Relaxed surfaces of Cr5O12 (Pbcn)

Miller indices refer to the conventional cell with roughly a = 12.0 Å, b = 8.2 Å, c = 8.2 Å. A slab's termination, or an adsorbate's site, needn't be the most stable one. Unless it was free, the lattice is the bulk crystal's, which may come from another functional.

A (100) slab with H2O added as an adsorbate (Cr20H2O49), relaxed in r2SCAN+U with the first 18 atoms held:
71
Lattice="8.189 0 0 0 8.2129 0 0 0 26.3553" pbc="T T F"
O 5.268 3.722 5.691
O 1.159 4.456 5.706
O 7.457 6.14 6.143
O 3.361 2.064 6.15
Cr 4.323 3.127 6.792
Cr 0.224 5.08 6.798
O 7.489 3.932 7.627
O 3.404 4.295 7.596
O 6.973 0.192 7.817
O 2.884 8.027 7.816
O 0.984 1.794 7.938
O 5.085 6.418 7.938
Cr 7.278 2.133 8.021
O 5.34 2.295 8.01
O 1.248 5.921 8.007
Cr 3.187 6.087 8.016
Cr 2.044 0.839 8.772
Cr 6.138 7.377 8.775
O 3.08 1.809 9.634
O 7.178 6.41 9.634
O 5.258 0.098 9.789
O 1.166 8.114 9.783
Cr 4.974 2.044 9.931
O 7.009 2.256 9.919
O 2.916 5.959 9.907
Cr 0.882 6.167 9.917
O 4.831 3.975 10.137
O 0.734 4.245 10.165
Cr 7.977 3.224 11.043
Cr 3.891 4.993 11.017
O 7.025 0 11.93
O 4.785 1.868 11.866
O 7.017 4.061 11.929
O 2.939 4.158 11.911
O 0.704 6.388 11.857
O 2.899 0.068 11.956
O 0.717 2.264 12.015
O 4.837 5.964 11.976
Cr 3.846 0.914 12.85
Cr 7.967 7.36 12.817
O 0.729 0.136 13.722
O 4.814 8.097 13.724
Cr 4.97 6.188 13.884
O 6.984 6.386 13.933
O 2.906 1.853 13.96
Cr 0.916 2.047 13.964
O 1.153 4.015 14.019
O 5.255 4.243 14.087
O 3.06 5.962 14.11
O 7.194 2.337 14.244
Cr 2.028 4.996 14.971
Cr 6.144 3.296 15.087
O 0.995 5.974 15.837
Cr 7.3 6.255 15.809
O 1.244 1.821 15.899
O 5.114 2.339 15.933
O 5.308 6.439 15.878
O 2.903 4.062 15.974
Cr 3.187 2.045 16.094
O 6.978 4.339 16.056
O 3.4 0.104 16.23
O 7.432 8.067 16.182
Cr 4.346 7.265 17.046
Cr 0.211 0.935 17.067
H 3.108 5.312 17.496
O 7.469 1.959 17.814
O 3.176 2.279 17.898
O 3.485 6.087 17.959
O 5.245 8.027 18.05
O 1.091 0.156 18.101
H 4.04 2.161 18.313

A (100) slab with H2O added as an adsorbate (Cr20H2O49), relaxed in r2SCAN+U with the first 18 atoms held:
71
Lattice="8.189 0 0 0 8.2129 0 0 0 26.3553" pbc="T T F"
O 5.268 3.722 5.691
O 1.159 4.456 5.706
O 7.457 6.14 6.143
O 3.361 2.064 6.15
Cr 4.323 3.127 6.792
Cr 0.224 5.08 6.798
O 7.489 3.932 7.627
O 3.404 4.295 7.596
O 6.973 0.192 7.817
O 2.884 8.027 7.816
O 0.984 1.794 7.938
O 5.085 6.418 7.938
Cr 7.278 2.133 8.021
O 5.34 2.295 8.01
O 1.248 5.921 8.007
Cr 3.187 6.087 8.016
Cr 2.044 0.839 8.772
Cr 6.138 7.377 8.775
O 3.081 1.809 9.634
O 7.178 6.412 9.635
O 5.256 0.1 9.785
O 1.169 8.116 9.787
Cr 4.976 2.047 9.92
O 7.006 2.255 9.914
O 2.917 5.957 9.911
Cr 0.883 6.17 9.925
O 0.733 4.246 10.148
O 4.829 3.971 10.154
Cr 7.977 3.228 11.028
Cr 3.884 4.99 11.033
O 2.925 0.032 11.943
O 4.808 1.834 11.86
O 7.022 4.065 11.918
O 2.927 4.153 11.921
O 0.696 6.366 11.864
O 0.723 2.264 11.992
O 4.818 5.953 12.002
O 6.996 8.162 11.954
Cr 3.878 0.874 12.83
Cr 7.951 7.322 12.843
O 0.725 0.134 13.708
O 4.821 8.08 13.725
O 2.909 1.849 13.947
Cr 0.881 2.051 13.923
Cr 4.992 6.158 13.94
O 5.251 4.209 14.039
O 6.997 6.367 13.967
O 1.162 4.007 14.058
O 7.171 2.294 14.184
O 3.085 5.911 14.202
Cr 6.138 3.271 15.039
Cr 2.035 4.957 15.057
Cr 3.194 2.012 15.832
O 1.251 1.818 15.854
O 5.08 2.328 15.903
O 0.995 5.937 15.879
O 5.304 6.389 15.889
O 2.871 3.934 16.031
O 6.988 4.281 15.981
Cr 7.27 6.246 15.956
O 7.417 8.128 16.108
O 3.429 0.222 16.327
Cr 0.176 0.972 16.996
Cr 4.289 7.215 17.088
O 7.444 2.037 17.693
O 3.276 6.174 17.688
O 7.441 6.142 17.976
O 1.006 0.181 18.089
H 0.079 6.589 18.235
O 5.255 7.733 18.237
H 6.718 6.668 18.381

A (100) slab with NH3 added as an adsorbate (Cr20H3NO48), relaxed in r2SCAN+U with the first 18 atoms held:
72
Lattice="8.189 0 0 0 8.2129 0 0 0 26.3553" pbc="T T F"
O 5.268 3.722 5.691
O 1.159 4.456 5.706
O 7.457 6.14 6.143
O 3.361 2.064 6.15
Cr 4.323 3.127 6.792
Cr 0.224 5.08 6.798
O 7.489 3.932 7.627
O 3.404 4.295 7.596
O 6.973 0.192 7.817
O 2.884 8.027 7.816
O 0.984 1.794 7.938
O 5.085 6.418 7.938
Cr 7.278 2.133 8.021
O 5.34 2.295 8.01
O 1.248 5.921 8.007
Cr 3.187 6.087 8.016
Cr 2.044 0.839 8.772
Cr 6.138 7.377 8.775
O 3.082 1.81 9.633
O 7.178 6.412 9.635
O 5.255 0.1 9.785
O 1.17 8.115 9.787
Cr 4.976 2.047 9.918
O 7.006 2.253 9.914
O 2.918 5.957 9.912
Cr 0.882 6.169 9.927
O 0.735 4.244 10.15
O 4.833 3.972 10.151
Cr 7.98 3.224 11.028
Cr 3.89 4.992 11.031
O 2.925 0.032 11.94
O 4.81 1.833 11.858
O 7.025 4.058 11.922
O 2.934 4.153 11.919
O 0.688 6.36 11.868
O 0.723 2.255 11.989
O 4.827 5.954 11.998
O 6.997 8.165 11.962
Cr 3.877 0.875 12.826
Cr 7.947 7.318 12.851
O 0.726 0.123 13.72
O 4.82 8.082 13.724
O 2.91 1.86 13.937
Cr 0.881 2.036 13.928
Cr 5.003 6.162 13.935
O 5.262 4.208 14.03
O 6.993 6.378 13.979
O 1.156 3.999 14.052
O 7.162 2.265 14.194
O 3.094 5.897 14.178
Cr 6.141 3.267 15.03
Cr 2.029 4.966 15.033
O 1.26 1.792 15.845
Cr 3.179 2.035 15.821
O 0.997 5.978 15.828
O 5.078 2.348 15.912
O 5.298 6.379 15.896
O 2.85 3.956 16.042
O 7.023 4.265 15.962
Cr 7.269 6.234 16.025
O 3.413 0.223 16.246
O 7.355 8.104 16.235
Cr 0.134 1.013 17.018
Cr 4.299 7.271 17.061
O 3.258 6.287 17.74
O 7.597 2.143 17.826
H 1.721 7.676 17.826
N 7.382 6.02 17.905
O 1.058 0.07 18.2
O 5.219 7.9 18.174
H 7.604 5.129 18.344
H 7.184 6.759 18.574

A (100) slab with NH3 added as an adsorbate (Cr20H3NO48), relaxed in r2SCAN+U with the first 18 atoms held:
72
Lattice="8.189 0 0 0 8.2129 0 0 0 26.3553" pbc="T T F"
O 5.268 3.722 5.691
O 1.159 4.456 5.706
O 7.457 6.14 6.143
O 3.361 2.064 6.15
Cr 4.323 3.127 6.792
Cr 0.224 5.08 6.798
O 7.489 3.932 7.627
O 3.404 4.295 7.596
O 6.973 0.192 7.817
O 2.884 8.027 7.816
O 0.984 1.794 7.938
O 5.085 6.418 7.938
Cr 7.278 2.133 8.021
O 5.34 2.295 8.01
O 1.248 5.921 8.007
Cr 3.187 6.087 8.016
Cr 2.044 0.839 8.772
Cr 6.138 7.377 8.775
O 3.081 1.81 9.633
O 7.178 6.413 9.635
O 5.255 0.1 9.785
O 1.169 8.116 9.787
Cr 4.975 2.047 9.919
O 7.005 2.255 9.913
O 2.918 5.957 9.912
Cr 0.883 6.17 9.927
O 0.733 4.245 10.148
O 4.831 3.972 10.155
Cr 7.978 3.226 11.027
Cr 3.887 4.991 11.034
O 2.928 0.021 11.936
O 4.805 1.831 11.858
O 7.024 4.061 11.92
O 2.929 4.152 11.92
O 0.693 6.364 11.865
O 0.723 2.257 11.987
O 4.821 5.951 12.006
O 6.997 8.165 11.955
Cr 3.876 0.867 12.824
Cr 7.948 7.321 12.845
O 0.722 0.13 13.718
O 4.822 8.079 13.724
O 2.901 1.843 13.936
Cr 0.876 2.045 13.917
Cr 5 6.16 13.946
O 1.166 3.999 14.049
O 5.25 4.203 14.041
O 6.995 6.374 13.968
O 7.162 2.281 14.177
O 3.092 5.904 14.2
Cr 6.131 3.255 15.033
Cr 2.043 4.945 15.049
Cr 3.183 1.998 15.817
O 1.239 1.828 15.851
O 5.075 2.307 15.893
O 1.005 5.916 15.877
O 5.314 6.393 15.9
O 2.879 3.923 16.029
O 6.986 4.263 15.979
Cr 7.277 6.229 15.987
O 7.454 8.101 16.209
O 3.384 0.19 16.254
Cr 0.199 1.002 17.038
Cr 4.271 7.236 17.069
O 7.464 2.085 17.718
O 3.286 6.184 17.707
N 7.485 6.012 18.033
O 1.089 0.297 18.136
O 5.191 7.841 18.202
H 7.443 5.035 18.309
H 0.204 6.391 18.297
H 6.767 6.538 18.531
